Relaxed surfaces of Sc6Co5 (I4/mmm)

Miller indices refer to the conventional cell with roughly a = 3.1 Å, c = 35.8 Å. A slab's termination, or an adsorbate's site, needn't be the most stable one. Unless it was free, the lattice is the bulk crystal's, which may come from another functional.

A (001) slab (5 Co and 6 Sc atoms, net moment 1.8 μB), relaxed in r2SCAN:
11
Lattice="3.1529 0 0 0 3.1529 0 0 0 30.4655" pbc="T T F"
Sc 0 0 7.474
Co 1.576 1.576 8.864
Sc 0 0 10.543
Co 1.576 1.576 12.083
Sc 0 0 13.668
Co 1.576 1.576 15.233
Sc 0 0 16.798
Co 1.576 1.576 18.383
Sc 0 0 19.922
Co 1.576 1.576 21.601
Sc 0 0 22.992

A (001) slab with Co3Sc4 beyond the crystal's formula (8 Co and 10 Sc atoms, net moment 2.9 μB), relaxed in r2SCAN:
18
Lattice="3.1529 0 0 0 3.1529 0 0 0 42.5231" pbc="T T F"
Sc 0 0 7.51
Co 1.576 1.576 8.9
Sc 0 0 10.578
Co 1.576 1.576 12.12
Sc 0 0 13.702
Co 1.576 1.576 15.28
Sc 0 0 16.828
Co 1.576 1.576 18.475
Sc 0 0 19.924
Sc 1.576 1.576 22.599
Co 0 0 24.048
Sc 1.576 1.576 25.695
Co 0 0 27.243
Sc 1.576 1.576 28.821
Co 0 0 30.403
Sc 1.576 1.576 31.945
Co 0 0 33.623
Sc 1.576 1.576 35.013

A (001) slab with CoSc2 beyond the crystal's formula (6 Co and 8 Sc atoms, net moment 2.5 μB), relaxed in r2SCAN:
14
Lattice="3.1529 0 0 0 3.1529 0 0 0 36.2749" pbc="T T F"
Sc 0 0 7.525
Co 1.576 1.576 8.916
Sc 0 0 10.59
Co 1.576 1.576 12.145
Sc 0 0 13.708
Co 1.576 1.576 15.351
Sc 0 0 16.804
Sc 1.576 1.576 19.471
Co 0 0 20.924
Sc 1.576 1.576 22.566
Co 0 0 24.13
Sc 1.576 1.576 25.685
Co 0 0 27.359
Sc 1.576 1.576 28.75

A (001) slab with Co4Sc6 beyond the crystal's formula (9 Co and 12 Sc atoms, net moment 3.9 μB), relaxed in r2SCAN:
21
Lattice="3.1529 0 0 0 3.1529 0 0 0 48.2659" pbc="T T F"
Sc 0 0 7.523
Co 1.576 1.576 8.923
Sc 0 0 10.583
Co 1.576 1.576 12.205
Sc 0 0 13.673
Sc 1.576 1.576 16.348
Co 0 0 17.797
Sc 1.576 1.576 19.445
Co 0 0 20.988
Sc 1.576 1.576 22.57
Co 0 0 24.133
Sc 1.576 1.576 25.696
Co 0 0 27.278
Sc 1.576 1.576 28.821
Co 0 0 30.469
Sc 1.576 1.576 31.918
Sc 0 0 34.593
Co 1.576 1.576 36.061
Sc 0 0 37.683
Co 1.576 1.576 39.343
Sc 0 0 40.743
